Relaxed crystal structures

YBiO3 (R3c), relaxed in r2SCAN+rVV10:
{"group": "R3c", "cell": {"a": 6.023, "c": 14.804}, "sites": [["Y", "6a", 0, 0, 0], ["Bi", "6a", 0, 0, 0.216], ["O", "18b", 0.0397, 0.2902, 0.1119]]}
